Relaxed structures from a DFT study of the fcc Rh(111) / L12 Al3Sc(111) junction

They can include metastable forms and reference structures, such as a clean host or a free molecule. Learned potentials proposed many of the starting structures, and made any amorphous part.

The stack (45 Al, 65 Rh and 15 Sc atoms), relaxed in r2SCAN under constraints:
125
Lattice="9.8499 0 0 -4.925 8.5303 0 0 0 34" pbc="T T F"
Rh 5.683 0.219 6.5
Rh 3.031 0.875 6.5
Rh 0.379 1.531 6.5
Rh 7.577 2.187 6.5
Rh 4.925 2.843 6.5
Rh 2.273 3.5 6.5
Rh -0.379 4.156 6.5
Rh 6.819 4.812 6.5
Rh 4.167 5.468 6.5
Rh 1.515 6.124 6.5
Rh -1.137 6.78 6.5
Rh -3.788 7.437 6.5
Rh 3.41 8.093 6.5
Rh 1.515 0.437 8.675
Rh 8.713 1.094 8.675
Rh 6.061 1.75 8.675
Rh 3.41 2.406 8.675
Rh 0.758 3.062 8.675
Rh -1.894 3.718 8.675
Rh 5.304 4.375 8.675
Rh 2.652 5.031 8.675
Rh 0 5.687 8.675
Rh -2.652 6.343 8.675
Rh 4.546 6.999 8.675
Rh 1.894 7.655 8.675
Rh -0.758 8.312 8.675
Rh 7.206 0.654 10.823
Rh 4.558 1.32 10.818
Rh 1.888 1.973 10.809
Rh -0.765 2.631 10.818
Rh 6.442 3.284 10.839
Rh 3.782 3.934 10.826
Rh 1.128 4.596 10.818
Rh -1.518 5.258 10.827
Rh 5.681 5.894 10.821
Rh 3.032 6.556 10.817
Rh 0.379 7.225 10.82
Rh -2.265 7.88 10.813
Rh 4.928 8.518 10.808
Rh 0.355 1.534 12.945
Rh 5.697 0.21 13.002
Rh 3.081 0.902 12.958
Rh 7.568 2.172 13.017
Rh 4.92 2.869 13.017
Rh 2.239 3.518 12.996
Rh -0.378 4.17 13
Rh 6.835 4.811 13.022
Rh 4.145 5.471 13.004
Rh 1.509 6.129 12.991
Rh -1.109 6.807 13.008
Rh -3.787 7.391 12.96
Rh 3.412 8.056 12.994
Rh 1.54 0.431 14.956
Rh 8.751 0.99 15.189
Rh 6.068 1.798 15.236
Rh 3.33 2.461 15.195
Rh 0.642 2.997 15.212
Rh 2.587 5.013 15.237
Rh -0.017 5.724 15.243
Rh -2.573 6.395 15.228
Rh 1.939 7.648 15.242
Rh -1.911 3.681 15.273
Rh 5.328 4.386 15.271
Rh 4.642 6.932 15.272
Rh -0.717 8.451 15.284
Sc 1.351 0.519 17.34
Al 6.287 0.459 17.263
Al -0.989 2.129 17.285
Al 1.676 3.37 17.274
Al -1.088 4.795 17.281
Al 3.895 4.766 17.274
Al 6.126 6.167 17.317
Al -1.19 7.402 17.325
Al 3.712 7.801 17.261
Al 3.968 1.709 17.354
Sc 1.398 6.174 17.411
Sc 6.317 3.318 17.455
Al 3.016 0.466 19.727
Sc 7.952 0.521 19.734
Al 0.586 1.93 19.724
Sc 3.06 3.324 19.748
Al 0.582 4.739 19.732
Al 5.48 4.768 19.749
Al 3.04 6.197 19.734
Al -4.38 7.617 19.721
Al 0.549 7.593 19.737
Al 5.488 1.888 19.754
Al -1.88 3.34 19.757
Sc -1.921 6.158 19.756
Al -0.249 0.495 22.124
Sc 4.671 0.486 22.106
Al 2.212 1.909 22.129
Al 7.14 1.908 22.139
Sc -0.248 3.335 22.104
Al 4.673 3.33 22.138
Al -2.716 4.757 22.141
Al 2.212 4.759 22.128
Al -0.247 6.175 22.129
Sc 4.673 6.18 22.103
Al -2.72 7.599 22.129
Al 2.21 7.6 22.127
Sc 1.391 0.49 24.51
Al 6.316 0.49 24.51
Al -1.071 1.911 24.51
Al 3.854 1.911 24.51
Al 1.391 3.333 24.51
Sc 6.316 3.333 24.51
Al -1.071 4.755 24.51
Al 3.854 4.755 24.51
Al -3.534 6.177 24.51
Sc 1.391 6.177 24.51
Al -1.071 7.598 24.51
Al 3.854 7.598 24.51
Al 3.033 0.49 26.884
Sc 7.958 0.49 26.884
Al 0.57 1.911 26.884
Al 5.495 1.911 26.884
Al -1.892 3.333 26.884
Sc 3.033 3.333 26.884
Al 0.57 4.755 26.884
Al 5.495 4.755 26.884
Sc -1.892 6.177 26.884
Al 3.033 6.177 26.884
Al -4.355 7.598 26.884
Al 0.57 7.598 26.884

The stack (45 Al, 65 Rh and 15 Sc atoms), relaxed in r2SCAN under constraints:
125
Lattice="9.8499 0 0 -4.925 8.5303 0 0 0 34" pbc="T T F"
Rh 5.683 0.219 6.5
Rh 3.031 0.875 6.5
Rh 0.379 1.531 6.5
Rh 7.577 2.187 6.5
Rh 4.925 2.843 6.5
Rh 2.273 3.5 6.5
Rh -0.379 4.156 6.5
Rh 6.819 4.812 6.5
Rh 4.167 5.468 6.5
Rh 1.515 6.124 6.5
Rh -1.137 6.78 6.5
Rh -3.788 7.437 6.5
Rh 3.41 8.093 6.5
Rh 1.515 0.437 8.675
Rh 8.713 1.094 8.675
Rh 6.061 1.75 8.675
Rh 3.41 2.406 8.675
Rh 0.758 3.062 8.675
Rh -1.894 3.718 8.675
Rh 5.304 4.375 8.675
Rh 2.652 5.031 8.675
Rh 0 5.687 8.675
Rh -2.652 6.343 8.675
Rh 4.546 6.999 8.675
Rh 1.894 7.655 8.675
Rh -0.758 8.312 8.675
Rh 7.191 0.658 10.819
Rh 4.545 1.321 10.826
Rh 1.893 1.956 10.819
Rh -0.755 2.618 10.818
Rh 6.444 3.288 10.819
Rh 3.797 3.944 10.81
Rh 1.138 4.583 10.809
Rh -1.508 5.247 10.825
Rh 5.695 5.912 10.818
Rh 3.023 6.567 10.81
Rh 0.37 7.226 10.818
Rh -2.272 7.875 10.84
Rh 4.919 8.526 10.826
Rh 1.48 6.141 12.948
Rh 5.686 0.236 13.003
Rh 3.051 0.873 13.021
Rh 0.361 1.53 13.004
Rh 7.575 2.189 12.993
Rh 4.957 2.868 13.001
Rh 2.278 3.457 12.953
Rh -0.376 4.118 12.996
Rh 6.833 4.801 13.003
Rh 4.211 5.495 12.954
Rh -1.149 6.766 13.019
Rh -3.793 7.459 13.02
Rh 3.376 8.11 12.999
Rh 2.66 5.034 14.944
Rh 8.665 1.069 15.243
Rh 6.051 1.8 15.247
Rh 3.49 2.472 15.209
Rh -1.846 3.7 15.245
Rh 0.023 5.585 15.194
Rh 4.457 7.047 15.205
Rh 1.771 7.602 15.242
Rh 1.551 0.443 15.27
Rh 0.864 2.989 15.256
Rh 5.329 4.512 15.267
Rh -2.66 6.382 15.258
Rh -0.779 8.28 15.268
Al 0.16 0.769 17.277
Al 5.076 0.779 17.28
Al 2.397 2.171 17.311
Al 4.962 3.389 17.294
Al -0.001 3.826 17.274
Al -2.332 5.024 17.272
Sc 2.597 5.036 17.333
Al 5.195 6.266 17.329
Al 0.241 6.665 17.307
Al 2.876 7.899 17.285
Sc 7.54 2.189 17.414
Sc -2.313 7.873 17.458
Al 6.728 0.751 19.734
Al -0.665 2.21 19.735
Sc 4.224 2.171 19.748
Al 1.766 3.628 19.721
Al 6.693 3.607 19.736
Al 4.243 5.007 19.723
Sc -0.678 5.065 19.742
Al 1.812 6.466 19.722
Sc 4.281 7.865 19.749
Al 1.774 0.781 19.753
Al -3.141 6.433 19.755
Al -0.656 7.883 19.757
Al 3.43 0.771 22.14
Al 8.356 0.771 22.129
Sc 0.967 2.192 22.104
Al 5.897 2.188 22.128
Al -1.496 3.611 22.128
Al 3.425 3.612 22.127
Al 0.972 5.037 22.125
Sc 5.892 5.029 22.105
Al -1.491 6.453 22.14
Al 3.433 6.451 22.128
Al -3.958 7.874 22.139
Sc 0.972 7.877 22.105
Al 0.148 0.768 24.51
Al 5.073 0.768 24.51
Al 2.61 2.19 24.51
Sc 7.535 2.19 24.51
Al 0.148 3.611 24.51
Al 5.073 3.611 24.51
Al -2.315 5.033 24.51
Sc 2.61 5.033 24.51
Al 0.148 6.455 24.51
Al 5.073 6.455 24.51
Sc -2.315 7.876 24.51
Al 2.61 7.876 24.51
Al 1.789 0.768 26.884
Al 6.714 0.768 26.884
Al -0.673 2.19 26.884
Sc 4.252 2.19 26.884
Al 1.789 3.611 26.884
Al 6.714 3.611 26.884
Sc -0.673 5.033 26.884
Al 4.252 5.033 26.884
Al -3.136 6.455 26.884
Al 1.789 6.455 26.884
Al -0.673 7.876 26.884
Sc 4.252 7.876 26.884

The stack (45 Al, 64 Rh and 15 Sc atoms), relaxed in r2SCAN under constraints:
124
Lattice="9.8499 0 0 -4.925 8.5303 0 0 0 34" pbc="T T F"
Rh 5.683 0.219 6.5
Rh 3.031 0.875 6.5
Rh 0.379 1.531 6.5
Rh 7.577 2.187 6.5
Rh 4.925 2.843 6.5
Rh 2.273 3.5 6.5
Rh -0.379 4.156 6.5
Rh 6.819 4.812 6.5
Rh 4.167 5.468 6.5
Rh 1.515 6.124 6.5
Rh -1.137 6.78 6.5
Rh -3.788 7.437 6.5
Rh 3.41 8.093 6.5
Rh 1.515 0.437 8.675
Rh 8.713 1.094 8.675
Rh 6.061 1.75 8.675
Rh 3.41 2.406 8.675
Rh 0.758 3.062 8.675
Rh -1.894 3.718 8.675
Rh 5.304 4.375 8.675
Rh 2.652 5.031 8.675
Rh 0 5.687 8.675
Rh -2.652 6.343 8.675
Rh 4.546 6.999 8.675
Rh 1.894 7.655 8.675
Rh -0.758 8.312 8.675
Rh 0.02 0.004 10.822
Rh 7.207 0.678 10.808
Rh 4.538 1.289 10.806
Rh 1.889 1.957 10.829
Rh -0.762 2.642 10.826
Rh 6.408 3.299 10.809
Rh 3.777 3.945 10.826
Rh 1.144 4.593 10.831
Rh -1.524 5.245 10.829
Rh 5.678 5.913 10.814
Rh 3.053 6.579 10.817
Rh 0.401 7.21 10.81
Rh -2.272 7.845 10.809
Rh 5.703 0.216 12.929
Rh 3.024 0.788 12.948
Rh 7.525 2.267 12.938
Rh 4.837 2.782 12.935
Rh 3.43 8.19 12.946
Rh 0.343 1.592 13.014
Rh 2.243 3.444 13.035
Rh -0.346 4.19 13.042
Rh 6.752 4.81 12.997
Rh 4.165 5.492 13
Rh 1.606 6.137 12.976
Rh -1.045 6.745 12.954
Rh -3.76 7.413 13.012
Rh 0.581 0.223 15.284
Rh 8.047 1.573 15.319
Rh 3.127 1.853 15.267
Rh 0.617 3.092 15.339
Rh 5.585 3.188 15.319
Rh -1.859 4.49 15.292
Rh 3.058 4.588 15.29
Rh 0.447 5.946 15.273
Rh 5.521 5.969 15.306
Rh 3.022 7.322 15.314
Rh -1.955 7.405 15.259
Rh 5.481 0.278 15.448
Al 7.162 0.241 17.239
Al -0.214 1.672 17.237
Al 4.693 1.764 17.233
Al 2.25 3.149 17.242
Al -0.24 4.53 17.238
Al 4.687 4.537 17.219
Al -2.664 5.952 17.188
Al -0.286 7.354 17.226
Al 4.678 7.383 17.212
Sc 2.249 0.325 17.321
Sc 7.193 3.077 17.36
Sc 2.183 5.953 17.361
Al 3.87 0.276 19.69
Sc 8.79 0.273 19.703
Al 1.403 1.703 19.687
Al 6.327 1.691 19.701
Al -1.043 3.116 19.7
Sc 3.871 3.12 19.709
Al 1.4 4.527 19.693
Al 6.33 4.551 19.681
Sc -1.059 5.961 19.7
Al 3.879 5.961 19.684
Al -3.523 7.379 19.673
Al 1.398 7.387 19.696
Al 0.589 0.273 22.08
Sc 5.51 0.274 22.062
Al 3.048 1.695 22.086
Al 7.974 1.695 22.087
Sc 0.588 3.117 22.064
Al 5.516 3.119 22.083
Al -1.876 4.539 22.083
Al 3.05 4.54 22.085
Al 0.586 5.961 22.085
Sc 5.512 5.962 22.055
Al -1.879 7.387 22.08
Al 3.048 7.381 22.083
Sc 2.229 0.274 24.465
Al 7.154 0.274 24.465
Al -0.233 1.696 24.465
Al 4.692 1.696 24.465
Al 2.229 3.118 24.465
Sc 7.154 3.118 24.465
Al -0.233 4.54 24.465
Al 4.692 4.54 24.465
Al -2.696 5.961 24.465
Sc 2.229 5.961 24.465
Al -0.233 7.383 24.465
Al 4.692 7.383 24.465
Al 3.871 0.274 26.838
Sc 8.796 0.274 26.838
Al 1.408 1.696 26.838
Al 6.333 1.696 26.838
Al -1.054 3.118 26.838
Sc 3.871 3.118 26.838
Al 1.408 4.54 26.838
Al 6.333 4.54 26.838
Sc -1.054 5.961 26.838
Al 3.871 5.961 26.838
Al -3.517 7.383 26.838
Al 1.408 7.383 26.838

The stack (45 Al, 63 Rh and 15 Sc atoms), relaxed in r2SCAN under constraints:
123
Lattice="9.8499 0 0 -4.925 8.5303 0 0 0 34" pbc="T T F"
Rh 5.683 0.219 6.5
Rh 3.031 0.875 6.5
Rh 0.379 1.531 6.5
Rh 7.577 2.187 6.5
Rh 4.925 2.843 6.5
Rh 2.273 3.5 6.5
Rh -0.379 4.156 6.5
Rh 6.819 4.812 6.5
Rh 4.167 5.468 6.5
Rh 1.515 6.124 6.5
Rh -1.137 6.78 6.5
Rh -3.788 7.437 6.5
Rh 3.41 8.093 6.5
Rh 1.515 0.437 8.675
Rh 8.713 1.094 8.675
Rh 6.061 1.75 8.675
Rh 3.41 2.406 8.675
Rh 0.758 3.062 8.675
Rh -1.894 3.718 8.675
Rh 5.304 4.375 8.675
Rh 2.652 5.031 8.675
Rh 0 5.687 8.675
Rh -2.652 6.343 8.675
Rh 4.546 6.999 8.675
Rh 1.894 7.655 8.675
Rh -0.758 8.312 8.675
Rh 7.203 0.657 10.802
Rh 4.575 1.338 10.804
Rh 1.917 1.971 10.824
Rh -0.752 2.599 10.81
Rh 6.45 3.287 10.816
Rh 3.781 3.953 10.831
Rh 1.125 4.57 10.83
Rh -1.516 5.234 10.822
Rh 5.673 5.92 10.82
Rh 3 6.574 10.805
Rh 0.371 7.23 10.817
Rh -2.26 7.876 10.818
Rh 4.918 8.52 10.819
Rh 3.128 0.901 12.942
Rh 0.467 1.476 12.942
Rh 4.111 5.541 12.942
Rh 1.405 6.077 12.942
Rh 5.685 0.25 12.969
Rh 7.579 2.179 12.957
Rh 4.936 2.926 12.979
Rh 2.274 3.499 13.046
Rh -0.418 4.082 12.992
Rh 6.78 4.85 12.987
Rh -1.152 6.725 12.998
Rh -3.762 7.462 13.022
Rh 3.396 8.087 12.996
Rh 2.153 0.563 15.227
Rh 7.175 0.689 15.216
Rh -0.348 2.12 15.233
Rh -2.656 6.359 15.241
Rh 2.351 6.464 15.218
Rh -0.256 7.832 15.24
Rh 7.221 3.518 15.266
Rh 4.822 4.869 15.263
Rh 4.704 7.774 15.343
Rh 4.65 2.057 15.378
Rh -0.106 5.036 15.369
Sc 1.439 2.15 17.146
Al 1.547 4.997 17.12
Al 3.828 0.633 17.19
Al 8.826 0.707 17.18
Al 6.371 2.113 17.161
Al 3.924 3.547 17.164
Al -1 3.583 17.178
Al 3.931 6.322 17.166
Al -1.035 6.41 17.204
Al -3.484 7.786 17.23
Sc 1.433 7.801 17.303
Sc 6.395 4.957 17.353
Al 0.617 0.689 19.599
Al 5.53 0.682 19.644
Al 3.069 2.088 19.615
Sc 7.997 2.099 19.637
Al 0.616 3.515 19.613
Al 5.529 3.504 19.634
Sc 3.074 4.928 19.618
Al 0.619 6.35 19.63
Al 5.529 6.379 19.645
Al 3.09 7.786 19.638
Al -1.827 4.938 19.651
Sc -1.847 7.778 19.67
Al 2.253 0.686 22.019
Al 7.184 0.676 22.024
Al -0.198 2.1 22.012
Sc 4.718 2.096 22.005
Al 2.256 3.518 22.015
Al 7.183 3.516 22.028
Sc -0.203 4.941 22.006
Al 4.717 4.94 22.022
Al -2.668 6.365 22.035
Al 2.26 6.362 22.02
Al -0.198 7.784 22.03
Sc 4.723 7.789 22.001
Al 3.899 0.676 24.405
Al 8.824 0.676 24.405
Sc 1.437 2.097 24.405
Al 6.362 2.097 24.405
Al -1.026 3.519 24.405
Al 3.899 3.519 24.405
Al 1.437 4.941 24.405
Sc 6.362 4.941 24.405
Al -1.026 6.362 24.405
Al 3.899 6.362 24.405
Al -3.488 7.784 24.405
Sc 1.437 7.784 24.405
Al 0.616 0.676 26.778
Al 5.541 0.676 26.778
Al 3.078 2.097 26.778
Sc 8.003 2.097 26.778
Al 0.616 3.519 26.778
Al 5.541 3.519 26.778
Al -1.847 4.941 26.778
Sc 3.078 4.941 26.778
Al 0.616 6.362 26.778
Al 5.541 6.362 26.778
Sc -1.847 7.784 26.778
Al 3.078 7.784 26.778

One of the parted halves (65 Rh atoms), relaxed in r2SCAN with the first 26 atoms held:
65
Lattice="9.8499 0 0 -4.925 8.5303 0 0 0 34" pbc="T T F"
Rh 5.683 0.219 6.5
Rh 3.031 0.875 6.5
Rh 0.379 1.531 6.5
Rh 7.577 2.187 6.5
Rh 4.925 2.843 6.5
Rh 2.273 3.5 6.5
Rh -0.379 4.156 6.5
Rh 6.819 4.812 6.5
Rh 4.167 5.468 6.5
Rh 1.515 6.124 6.5
Rh -1.137 6.78 6.5
Rh -3.788 7.437 6.5
Rh 3.41 8.093 6.5
Rh 1.515 0.437 8.675
Rh 8.713 1.094 8.675
Rh 6.061 1.75 8.675
Rh 3.41 2.406 8.675
Rh 0.758 3.062 8.675
Rh -1.894 3.718 8.675
Rh 5.304 4.375 8.675
Rh 2.652 5.031 8.675
Rh 0 5.687 8.675
Rh -2.652 6.343 8.675
Rh 4.546 6.999 8.675
Rh 1.894 7.655 8.675
Rh -0.758 8.312 8.675
Rh -0.001 0.001 10.839
Rh 7.197 0.657 10.838
Rh 4.546 1.313 10.838
Rh 1.893 1.969 10.838
Rh -0.759 2.625 10.839
Rh 6.44 3.282 10.839
Rh 3.788 3.938 10.838
Rh 1.135 4.594 10.838
Rh -1.516 5.25 10.838
Rh 5.681 5.907 10.839
Rh 3.03 6.562 10.839
Rh 0.378 7.219 10.839
Rh -2.274 7.874 10.838
Rh 5.682 0.221 13.009
Rh 3.03 0.877 13.008
Rh 0.379 1.533 13.009
Rh 7.576 2.19 13.01
Rh 4.925 2.845 13.009
Rh 2.272 3.501 13.01
Rh -0.379 4.158 13.009
Rh 6.818 4.814 13.009
Rh 4.167 5.47 13.01
Rh 1.515 6.126 13.009
Rh -1.137 6.783 13.009
Rh -3.789 7.439 13.01
Rh 3.41 8.094 13.009
Rh 1.514 0.442 15.135
Rh 8.713 1.098 15.135
Rh 6.061 1.752 15.134
Rh 3.409 2.41 15.135
Rh 0.757 3.065 15.134
Rh -1.894 3.723 15.135
Rh 5.303 4.378 15.134
Rh 2.651 5.035 15.134
Rh -0.001 5.689 15.134
Rh -2.652 6.347 15.134
Rh 4.546 7.001 15.136
Rh 1.893 7.658 15.135
Rh -0.757 8.316 15.135

One of the parted halves (65 Rh atoms, net moment 16 μB), relaxed in r2SCAN with the first 26 atoms held:
65
Lattice="9.8499 0 0 -4.925 8.5303 0 0 0 34" pbc="T T F"
Rh 5.683 0.219 6.5
Rh 3.031 0.875 6.5
Rh 0.379 1.531 6.5
Rh 7.577 2.187 6.5
Rh 4.925 2.843 6.5
Rh 2.273 3.5 6.5
Rh -0.379 4.156 6.5
Rh 6.819 4.812 6.5
Rh 4.167 5.468 6.5
Rh 1.515 6.124 6.5
Rh -1.137 6.78 6.5
Rh -3.788 7.437 6.5
Rh 3.41 8.093 6.5
Rh 1.515 0.437 8.675
Rh 8.713 1.094 8.675
Rh 6.061 1.75 8.675
Rh 3.41 2.406 8.675
Rh 0.758 3.062 8.675
Rh -1.894 3.718 8.675
Rh 5.304 4.375 8.675
Rh 2.652 5.031 8.675
Rh 0 5.687 8.675
Rh -2.652 6.343 8.675
Rh 4.546 6.999 8.675
Rh 1.894 7.655 8.675
Rh -0.758 8.312 8.675
Rh 0 0 10.84
Rh 7.198 0.657 10.84
Rh 4.546 1.313 10.84
Rh 1.894 1.969 10.84
Rh -0.758 2.625 10.84
Rh 6.44 3.281 10.84
Rh 3.788 3.937 10.84
Rh 1.136 4.594 10.839
Rh -1.515 5.25 10.84
Rh 5.683 5.906 10.84
Rh 3.031 6.562 10.84
Rh 0.379 7.219 10.84
Rh -2.273 7.874 10.84
Rh 5.682 0.22 13.009
Rh 3.031 0.876 13.009
Rh 0.378 1.532 13.009
Rh 7.577 2.188 13.009
Rh 4.925 2.845 13.009
Rh 2.273 3.501 13.009
Rh -0.379 4.157 13.009
Rh 6.819 4.813 13.009
Rh 4.167 5.469 13.009
Rh 1.516 6.126 13.009
Rh -1.137 6.782 13.009
Rh -3.788 7.438 13.009
Rh 3.41 8.094 13.009
Rh 1.515 0.441 15.138
Rh 8.714 1.097 15.139
Rh 6.061 1.753 15.138
Rh 3.41 2.41 15.138
Rh 0.757 3.065 15.138
Rh -1.894 3.722 15.138
Rh 5.304 4.378 15.138
Rh 2.652 5.034 15.138
Rh 0 5.69 15.138
Rh -2.652 6.347 15.138
Rh 4.546 7.002 15.139
Rh 1.894 7.659 15.138
Rh -0.758 8.315 15.138

One of the parted halves (45 Al and 15 Sc atoms), relaxed in r2SCAN with the first 24 atoms held:
60
Lattice="9.8499 0 0 -4.925 8.5303 0 0 0 34" pbc="T T F"
Al 0.148 0.768 24.51
Al 5.073 0.768 24.51
Al 2.61 2.19 24.51
Sc 7.535 2.19 24.51
Al 0.148 3.611 24.51
Al 5.073 3.611 24.51
Al -2.315 5.033 24.51
Sc 2.61 5.033 24.51
Al 0.148 6.455 24.51
Al 5.073 6.455 24.51
Sc -2.315 7.876 24.51
Al 2.61 7.876 24.51
Al 1.789 0.768 26.884
Al 6.714 0.768 26.884
Al -0.673 2.19 26.884
Sc 4.252 2.19 26.884
Al 1.789 3.611 26.884
Al 6.714 3.611 26.884
Sc -0.673 5.033 26.884
Al 4.252 5.033 26.884
Al -3.136 6.455 26.884
Al 1.789 6.455 26.884
Al -0.673 7.876 26.884
Sc 4.252 7.876 26.884
Al 5.089 0.75 17.243
Al 0.163 0.787 17.244
Al 2.591 2.191 17.242
Al 0.165 3.593 17.247
Al 5.09 3.631 17.248
Al -2.332 5.033 17.244
Al 5.09 6.436 17.243
Al 0.165 6.476 17.247
Al 2.592 7.878 17.251
Sc 7.54 2.19 17.423
Sc 2.616 5.035 17.422
Sc -2.31 7.877 17.421
Al 6.705 0.749 19.715
Al 1.781 0.786 19.714
Al -0.649 2.189 19.716
Al 1.781 3.593 19.714
Al 6.706 3.63 19.715
Al 4.277 5.033 19.715
Al -3.144 6.436 19.714
Al 1.781 6.473 19.716
Al -0.648 7.877 19.715
Sc 4.253 2.19 19.779
Sc -0.671 5.033 19.779
Sc 4.254 7.876 19.779
Al 3.43 0.764 22.129
Al 8.355 0.771 22.13
Sc 0.97 2.189 22.114
Al 5.899 2.19 22.129
Al -1.495 3.608 22.13
Al 3.43 3.615 22.129
Al 0.974 5.033 22.129
Sc 5.895 5.033 22.114
Al -1.495 6.459 22.129
Al 3.43 6.451 22.129
Al -3.951 7.877 22.128
Sc 0.97 7.876 22.114
